Relaxed structures from a DFT study of Si2H6 adsorbed on bare rutile SnO2(110)

They can include metastable forms and reference structures, such as a clean host or a free molecule. Learned potentials proposed many of the starting structures, and made any amorphous part.

A slab (H6O96Si2Sn48), relaxed in r2SCAN+rVV10 with the first 72 atoms held:
152
Lattice="11.7086 0 0 4.0184 10.9974 0 0 0 34" pbc="T T F"
O 7.163 0.916 5
O 9.784 2.749 5
O 12.405 4.582 5
O 3.318 6.415 5
O 5.939 8.248 5
O 8.56 10.081 5
Sn 5.852 0 6.164
Sn 8.473 1.833 6.164
Sn 11.095 3.666 6.164
Sn 13.716 5.498 6.164
Sn 4.628 7.331 6.164
Sn 7.25 9.164 6.164
O 9.682 0.104 6.285
O 4.644 1.728 6.286
O 12.303 1.937 6.285
O 7.265 3.561 6.286
O 3.216 3.77 6.285
O 9.886 5.394 6.286
O 5.837 5.603 6.285
O 12.507 7.226 6.286
O 8.458 7.436 6.285
O 3.42 9.059 6.286
O 11.079 9.269 6.285
O 6.041 10.892 6.286
Sn 11.706 0 6.57
Sn 2.619 1.833 6.57
Sn 5.24 3.666 6.57
Sn 7.861 5.498 6.57
Sn 10.482 7.331 6.57
Sn 13.104 9.164 6.57
O 7.163 0.916 7.616
O 9.784 2.749 7.616
O 12.405 4.582 7.616
O 3.318 6.415 7.616
O 5.939 8.248 7.616
O 8.56 10.08 7.616
O 11.706 0 8.556
O 2.619 1.833 8.556
O 5.24 3.666 8.556
O 7.861 5.499 8.556
O 10.482 7.332 8.556
O 13.103 9.165 8.556
Sn 7.163 0.916 9.634
Sn 9.784 2.749 9.634
Sn 12.405 4.582 9.634
Sn 3.317 6.415 9.634
Sn 5.939 8.248 9.634
Sn 8.56 10.081 9.634
O 9.226 0.756 9.745
O 5.099 1.077 9.744
O 11.848 2.589 9.745
O 7.72 2.91 9.744
O 2.76 4.421 9.745
O 10.341 4.743 9.744
O 5.381 6.254 9.745
O 12.962 6.576 9.744
O 8.002 8.087 9.745
O 3.875 8.409 9.744
O 10.623 9.92 9.745
O 6.496 10.242 9.744
Sn 1.308 0.916 9.898
Sn 3.929 2.749 9.898
Sn 6.551 4.582 9.898
Sn 9.172 6.415 9.898
Sn 11.793 8.248 9.898
Sn 14.414 10.081 9.898
O 11.706 0 11.166
O 2.619 1.833 11.166
O 5.24 3.666 11.166
O 7.861 5.498 11.166
O 10.482 7.331 11.166
O 13.104 9.164 11.166
O 7.168 0.92 11.716
O 9.79 2.753 11.726
O 12.399 4.578 11.726
O 3.312 6.411 11.716
O 5.939 8.249 11.716
O 8.559 10.08 11.716
Sn 5.853 0.001 12.976
Sn 8.478 1.837 12.993
Sn 11.094 3.666 13.016
Sn 13.71 5.495 12.993
Sn 4.627 7.331 12.976
Sn 7.249 9.164 12.984
O 9.643 0.16 13.143
O 4.683 1.672 13.136
O 7.303 3.507 13.143
O 3.177 3.825 13.143
O 5.796 5.66 13.137
O 12.545 7.172 13.142
O 8.417 7.494 13.138
O 3.459 9.003 13.135
O 11.04 9.326 13.135
O 6.081 10.835 13.138
Sn 11.706 -0.001 13.247
Sn 2.62 1.832 13.248
O 12.266 1.991 13.151
Sn 5.24 3.666 13.249
O 9.923 5.341 13.151
Sn 7.859 5.499 13.248
Sn 10.482 7.332 13.247
Sn 13.104 9.164 13.246
O 7.155 0.911 14.318
O 9.777 2.746 14.349
O 12.411 4.586 14.349
O 3.324 6.421 14.318
O 5.938 8.248 14.325
O 8.56 10.081 14.325
O 2.635 1.816 15.267
O 5.24 3.665 15.268
O 7.846 5.514 15.267
O 10.474 7.351 15.265
O 13.104 9.164 15.264
O 4.025 10.977 15.265
Sn 7.154 0.912 16.297
Sn 3.325 6.421 16.297
Sn 5.939 8.251 16.307
Sn 8.559 10.078 16.307
Sn 9.775 2.749 16.351
Sn 12.413 4.582 16.351
O 9.171 0.796 16.574
O 5.13 1.017 16.611
O 11.809 2.634 16.557
O 7.735 2.846 16.566
O 2.745 4.486 16.563
O 10.38 4.697 16.56
O 5.349 6.314 16.609
O 13.017 6.535 16.577
O 7.962 8.141 16.61
O 3.918 8.357 16.603
O 10.581 9.972 16.602
O 6.536 10.188 16.612
Sn 1.305 0.921 16.698
Sn 3.928 2.754 16.715
Sn 6.551 4.578 16.715
Sn 9.175 6.41 16.698
Sn 11.798 8.247 16.708
Sn 14.409 10.083 16.708
O 11.696 0.016 17.878
O 2.588 1.867 17.883
O 5.24 3.666 17.89
O 7.89 5.466 17.883
O 10.491 7.317 17.878
O 13.103 9.165 17.886
H 9.631 2.768 18.495
H 12.562 4.56 18.494
Si 10.366 2.752 19.819
Si 11.826 4.58 19.818
H 11.047 1.448 19.932
H 11.148 5.886 19.923
H 9.288 2.923 20.82
H 12.903 4.41 20.821

A slab (H6O96Si2Sn48), relaxed in r2SCAN+rVV10 with the first 72 atoms held:
152
Lattice="11.7086 0 0 4.0184 10.9974 0 0 0 34" pbc="T T F"
O 7.163 0.916 5
O 9.784 2.749 5
O 12.405 4.582 5
O 3.318 6.415 5
O 5.939 8.248 5
O 8.56 10.081 5
Sn 5.852 0 6.164
Sn 8.473 1.833 6.164
Sn 11.095 3.666 6.164
Sn 13.716 5.498 6.164
Sn 4.628 7.331 6.164
Sn 7.25 9.164 6.164
O 9.682 0.104 6.285
O 4.644 1.728 6.286
O 12.303 1.937 6.285
O 7.265 3.561 6.286
O 3.216 3.77 6.285
O 9.886 5.394 6.286
O 5.837 5.603 6.285
O 12.507 7.226 6.286
O 8.458 7.436 6.285
O 3.42 9.059 6.286
O 11.079 9.269 6.285
O 6.041 10.892 6.286
Sn 11.706 0 6.57
Sn 2.619 1.833 6.57
Sn 5.24 3.666 6.57
Sn 7.861 5.498 6.57
Sn 10.482 7.331 6.57
Sn 13.104 9.164 6.57
O 7.163 0.916 7.616
O 9.784 2.749 7.616
O 12.405 4.582 7.616
O 3.318 6.415 7.616
O 5.939 8.248 7.616
O 8.56 10.08 7.616
O 11.706 0 8.556
O 2.619 1.833 8.556
O 5.24 3.666 8.556
O 7.861 5.499 8.556
O 10.482 7.332 8.556
O 13.103 9.165 8.556
Sn 7.163 0.916 9.634
Sn 9.784 2.749 9.634
Sn 12.405 4.582 9.634
Sn 3.317 6.415 9.634
Sn 5.939 8.248 9.634
Sn 8.56 10.081 9.634
O 9.226 0.756 9.745
O 5.099 1.077 9.744
O 11.848 2.589 9.745
O 7.72 2.91 9.744
O 2.76 4.421 9.745
O 10.341 4.743 9.744
O 5.381 6.254 9.745
O 12.962 6.576 9.744
O 8.002 8.087 9.745
O 3.875 8.409 9.744
O 10.623 9.92 9.745
O 6.496 10.242 9.744
Sn 1.308 0.916 9.898
Sn 3.929 2.749 9.898
Sn 6.551 4.582 9.898
Sn 9.172 6.415 9.898
Sn 11.793 8.248 9.898
Sn 14.414 10.081 9.898
O 11.706 0 11.166
O 2.619 1.833 11.166
O 5.24 3.666 11.166
O 7.861 5.498 11.166
O 10.482 7.331 11.166
O 13.104 9.164 11.166
O 7.156 0.912 11.727
O 9.778 2.745 11.716
O 12.406 4.583 11.716
O 3.316 6.415 11.716
O 5.944 8.252 11.717
O 8.566 10.085 11.727
Sn 5.852 0 13.016
Sn 8.468 1.829 12.994
Sn 11.093 3.665 12.976
Sn 13.715 5.499 12.984
Sn 4.629 7.332 12.976
Sn 7.255 9.169 12.994
O 9.643 0.159 13.143
O 12.263 1.994 13.137
O 7.303 3.506 13.143
O 3.175 3.828 13.138
O 9.925 5.337 13.136
O 5.797 5.66 13.136
O 12.547 7.17 13.138
O 8.419 7.491 13.143
O 3.459 9.003 13.137
O 6.079 10.838 13.143
Sn 11.706 0 13.25
O 4.68 1.675 13.151
Sn 2.617 1.834 13.248
Sn 5.24 3.667 13.247
Sn 7.861 5.498 13.246
Sn 10.482 7.33 13.247
Sn 13.105 9.164 13.248
O 11.042 9.322 13.151
O 7.169 0.92 14.349
O 9.791 2.755 14.318
O 12.404 4.582 14.325
O 3.318 6.415 14.325
O 5.931 8.242 14.318
O 8.553 10.077 14.349
O 11.706 0 15.268
O 2.603 1.849 15.267
O 5.231 3.685 15.265
O 7.861 5.498 15.264
O 10.491 7.312 15.265
O 13.119 9.148 15.267
Sn 9.792 2.754 16.297
Sn 12.406 4.585 16.307
Sn 3.317 6.412 16.307
Sn 5.93 8.243 16.297
Sn 7.171 0.916 16.351
Sn 8.552 10.08 16.351
O 9.211 0.82 16.565
O 5.138 1.031 16.56
O 11.816 2.648 16.61
O 7.775 2.87 16.575
O 2.72 4.475 16.611
O 10.384 4.691 16.603
O 5.338 6.306 16.602
O 13.002 6.522 16.611
O 7.948 8.127 16.575
O 3.906 8.348 16.61
O 10.585 9.966 16.559
O 6.511 10.177 16.565
Sn 1.309 0.912 16.715
Sn 3.932 2.744 16.698
Sn 6.556 4.58 16.707
Sn 9.167 6.416 16.707
Sn 11.79 8.253 16.698
Sn 14.413 10.085 16.715
O 11.706 0 17.89
O 2.648 1.799 17.884
O 5.249 3.651 17.878
O 7.861 5.498 17.886
O 10.473 7.346 17.878
O 13.074 9.198 17.884
H 7.318 0.902 18.497
H 8.404 10.093 18.497
Si 6.577 0.916 19.818
Si 9.146 10.078 19.818
H 5.89 2.217 19.923
H 9.831 8.776 19.923
H 7.651 0.752 20.825
H 8.072 10.244 20.824

A slab (H6O96Si2Sn48), relaxed in r2SCAN+rVV10 with the first 72 atoms held:
152
Lattice="11.7086 0 0 4.0184 10.9974 0 0 0 34" pbc="T T F"
O 7.163 0.916 5
O 9.784 2.749 5
O 12.405 4.582 5
O 3.318 6.415 5
O 5.939 8.248 5
O 8.56 10.081 5
Sn 5.852 0 6.164
Sn 8.473 1.833 6.164
Sn 11.095 3.666 6.164
Sn 13.716 5.498 6.164
Sn 4.628 7.331 6.164
Sn 7.25 9.164 6.164
O 9.682 0.104 6.285
O 4.644 1.728 6.286
O 12.303 1.937 6.285
O 7.265 3.561 6.286
O 3.216 3.77 6.285
O 9.886 5.394 6.286
O 5.837 5.603 6.285
O 12.507 7.226 6.286
O 8.458 7.436 6.285
O 3.42 9.059 6.286
O 11.079 9.269 6.285
O 6.041 10.892 6.286
Sn 11.706 0 6.57
Sn 2.619 1.833 6.57
Sn 5.24 3.666 6.57
Sn 7.861 5.498 6.57
Sn 10.482 7.331 6.57
Sn 13.104 9.164 6.57
O 7.163 0.916 7.616
O 9.784 2.749 7.616
O 12.405 4.582 7.616
O 3.318 6.415 7.616
O 5.939 8.248 7.616
O 8.56 10.08 7.616
O 11.706 0 8.556
O 2.619 1.833 8.556
O 5.24 3.666 8.556
O 7.861 5.499 8.556
O 10.482 7.332 8.556
O 13.103 9.165 8.556
Sn 7.163 0.916 9.634
Sn 9.784 2.749 9.634
Sn 12.405 4.582 9.634
Sn 3.317 6.415 9.634
Sn 5.939 8.248 9.634
Sn 8.56 10.081 9.634
O 9.226 0.756 9.745
O 5.099 1.077 9.744
O 11.848 2.589 9.745
O 7.72 2.91 9.744
O 2.76 4.421 9.745
O 10.341 4.743 9.744
O 5.381 6.254 9.745
O 12.962 6.576 9.744
O 8.002 8.087 9.745
O 3.875 8.409 9.744
O 10.623 9.92 9.745
O 6.496 10.242 9.744
Sn 1.308 0.916 9.898
Sn 3.929 2.749 9.898
Sn 6.551 4.582 9.898
Sn 9.172 6.415 9.898
Sn 11.793 8.248 9.898
Sn 14.414 10.081 9.898
O 11.706 0 11.166
O 2.619 1.833 11.166
O 5.24 3.666 11.166
O 7.861 5.498 11.166
O 10.482 7.331 11.166
O 13.104 9.164 11.166
O 7.163 0.915 11.733
O 9.77 2.767 11.732
O 12.391 4.599 11.73
O 3.318 6.414 11.729
O 5.954 8.229 11.73
O 8.574 10.061 11.732
Sn 5.854 -0.001 13.002
Sn 8.473 1.83 13.002
Sn 11.095 3.661 12.995
Sn 13.715 5.498 12.996
Sn 4.63 7.329 12.996
Sn 7.25 9.166 12.995
O 9.65 0.166 13.154
O 4.677 1.664 13.153
O 12.263 1.992 13.165
O 7.299 3.507 13.19
Sn 5.226 3.654 13.227
O 3.168 3.822 13.154
O 9.921 5.347 13.22
Sn 7.857 5.49 13.23
O 5.802 5.651 13.192
O 12.543 7.176 13.191
Sn 10.489 7.337 13.23
O 8.425 7.48 13.221
O 3.468 9.005 13.153
Sn 13.119 9.173 13.227
O 11.047 9.32 13.19
O 6.082 10.835 13.164
Sn 0.003 0 13.26
Sn 2.616 1.829 13.26
O 12.396 4.585 14.347
O 3.319 6.413 14.35
O 5.95 8.241 14.348
O 7.164 0.914 14.361
O 9.78 2.76 14.354
O 8.566 10.066 14.354
O 2.615 1.829 15.299
O 5.191 3.62 15.255
O 7.846 5.466 15.322
O 10.502 7.358 15.322
O 13.156 9.204 15.255
O 4.024 10.995 15.299
Sn 9.79 2.735 16.34
Sn 12.417 4.569 16.33
Sn 3.32 6.412 16.339
Sn 5.931 8.255 16.33
Sn 8.557 10.089 16.34
Sn 7.165 0.913 16.353
O 11.802 2.655 16.645
O 7.762 2.888 16.647
Sn 6.471 4.516 16.599
O 5.378 6.29 16.598
Sn 9.174 6.412 16.575
O 12.97 6.533 16.598
Sn 11.877 8.307 16.6
O 10.586 9.935 16.647
O 6.546 10.169 16.645
O 9.183 0.806 16.659
Sn 1.31 0.913 16.748
O 5.146 1.02 16.66
O 2.726 4.482 16.659
O 10.35 4.726 16.692
O 7.998 8.098 16.693
O 3.913 8.341 16.66
Sn 3.905 2.729 16.767
Sn 14.443 10.095 16.767
O 0.012 0.006 17.939
O 2.608 1.821 17.939
O 5.253 3.682 17.901
O 13.095 9.141 17.901
O 7.825 5.531 17.959
O 10.523 7.291 17.96
H 5.912 6.399 19.442
H 12.441 6.422 19.436
Si 7.342 6.015 19.485
Si 11.009 6.797 19.482
H 10.218 5.594 19.837
H 8.14 7.211 19.849
H 7.565 4.922 20.452
H 10.779 7.881 20.458
